Relaxed surfaces of TlO2H (P21/c)

Miller indices refer to the conventional cell with roughly a = 5.8 Å, b = 5.5 Å, c = 5.8 Å, beta = 107.7°. A slab's termination, or an adsorbate's site, needn't be the most stable one. Unless it was free, the lattice is the bulk crystal's, which may come from another functional.

A (010) slab (8 H, 16 O and 8 Tl atoms), relaxed in r2SCAN+rVV10:
32
Lattice="5.8098 0 0 -1.759 5.538 0 0 0 24.2052" pbc="T T F"
O 2.017 0.648 7.081
O 4.002 3.444 7.141
H 1.29 1.18 7.501
H 3.287 3.967 7.598
Tl 3.869 1.413 8.086
Tl 0.088 4.189 8.085
O 0.159 2.008 8.528
O 2.17 4.786 8.612
O 2.988 2.047 10.03
O -0.781 4.837 10.031
Tl 0.943 1.434 10.559
Tl 3.01 4.173 10.64
H 4.008 1.303 10.886
H 0.239 4.09 10.888
O 4.702 0.819 11.462
O 0.91 3.575 11.463
O 1.768 0.831 12.711
O 3.755 3.629 12.731
H 1.066 1.345 13.256
Tl 3.802 1.54 13.504
Tl -0.052 4.217 13.506
H 2.731 4.377 13.499
O 0.058 2.083 14.125
O 2.066 4.864 14.133
O 3.037 2.012 15.593
O -0.73 4.8 15.597
Tl 0.927 1.448 16.055
Tl 3.015 4.172 16.103
H 4.147 1.178 16.586
H 0.405 3.998 16.592
O 4.875 0.666 17.036
O 1.115 3.46 17.04

A (11-1) slab (12 H, 24 O and 12 Tl atoms), relaxed in r2SCAN+rVV10:
48
Lattice="6.8614 0 0 -3.43 7.2471 0 0 0 25.0984" pbc="T T F"
O 1.05 6.092 6.753
H 0.747 7.01 6.783
O -2.047 6.223 7.46
Tl -0.282 4.854 8.021
H -1.823 7.043 7.976
Tl 2.819 5.85 8.217
O 1.699 3.985 8.529
H 5.401 2.489 8.658
O 5.101 3.426 8.673
H 1.914 1.902 8.886
O 5.486 0.568 9.128
O 1.885 0.978 9.206
O -0.108 5.592 10.152
O 3.456 5.555 10.393
Tl 3.653 0.516 10.511
Tl 0.09 0.648 10.776
Tl 1.684 4.206 10.794
Tl -1.716 4.19 10.958
O 3.411 2.718 11.237
O 0.047 2.844 11.293
O 1.831 0.3 12.148
O 5.162 0.328 12.108
H 3.378 2.603 12.251
H -1.662 6.576 12.434
H 1.662 6.062 12.665
H 0.052 2.789 12.847
O -1.732 5.064 12.99
O 1.599 5.092 12.951
O 3.383 2.548 13.805
O 0.019 2.673 13.861
Tl 5.146 1.202 14.14
Tl 1.746 1.186 14.304
Tl 3.34 4.744 14.322
Tl -0.223 4.876 14.587
O 3.405 7.084 14.705
O 0.108 7.047 14.947
O 1.545 4.414 15.892
O -2.056 4.824 15.97
H 1.516 3.49 16.213
O 5.19 1.965 16.426
H 4.891 2.903 16.44
O 1.731 1.406 16.569
Tl -2.819 6.789 16.882
Tl 3.712 0.537 17.077
H 1.823 5.596 17.122
O 2.047 6.415 17.638
H -0.747 5.629 18.315
O -1.05 6.547 18.345
